Relaxed surfaces of MoV3Ta3Se14 (R3)

Miller indices refer to the conventional cell with roughly a = 8.9 Å, c = 19.3 Å. A slab's termination, or an adsorbate's site, needn't be the most stable one. Unless it was free, the lattice is the bulk crystal's, which may come from another functional.

A (0001) slab (2 Mo, 28 Se, 6 Ta and 6 V atoms, net moment 11.5 μB), relaxed in r2SCAN+D4 with the first 14 atoms held:
42
Lattice="9.0011 0 0 -4.5006 7.7952 0 0 0 24.7263" pbc="T T F"
Se 5.742 1.105 10.73
Se 2.586 2.27 10.73
Se -0.625 3.38 10.716
Se 5.173 4.421 10.73
Se 1.886 5.564 10.716
Se -1.261 6.646 10.716
Se 0 0 10.761
Se 3.874 0.781 14.001
Se 0.672 1.824 13.987
Se 6.388 2.964 14.001
Se 3.24 4.05 14.001
Se 0 5.197 13.965
Se -3.257 6.301 13.987
Se 2.585 7.465 13.987
Se 0 0 7.444
Se 5.741 1.104 7.471
Se 2.586 2.271 7.471
Se -0.624 3.381 7.486
Se 5.174 4.42 7.471
Se 1.884 5.564 7.486
Se -1.26 6.645 7.486
Ta 1.975 0.383 9.105
Ta 7.682 1.519 9.105
Mo 4.501 2.598 9.106
V 1.284 3.723 9.104
V -1.919 4.822 9.104
Ta 3.845 5.894 9.105
V 0.634 7.046 9.104
Mo 0 0 15.611
V 5.785 1.125 15.612
V 2.582 2.223 15.612
Ta -0.656 3.295 15.619
V 5.134 4.448 15.612
Ta 1.975 5.58 15.619
Ta -1.319 6.716 15.619
Se 3.877 0.785 17.23
Se 0.675 1.821 17.245
Se 6.383 2.965 17.23
Se 3.242 4.045 17.23
Se -3.261 6.3 17.245
Se 2.586 7.47 17.245
Se 0 5.197 17.279
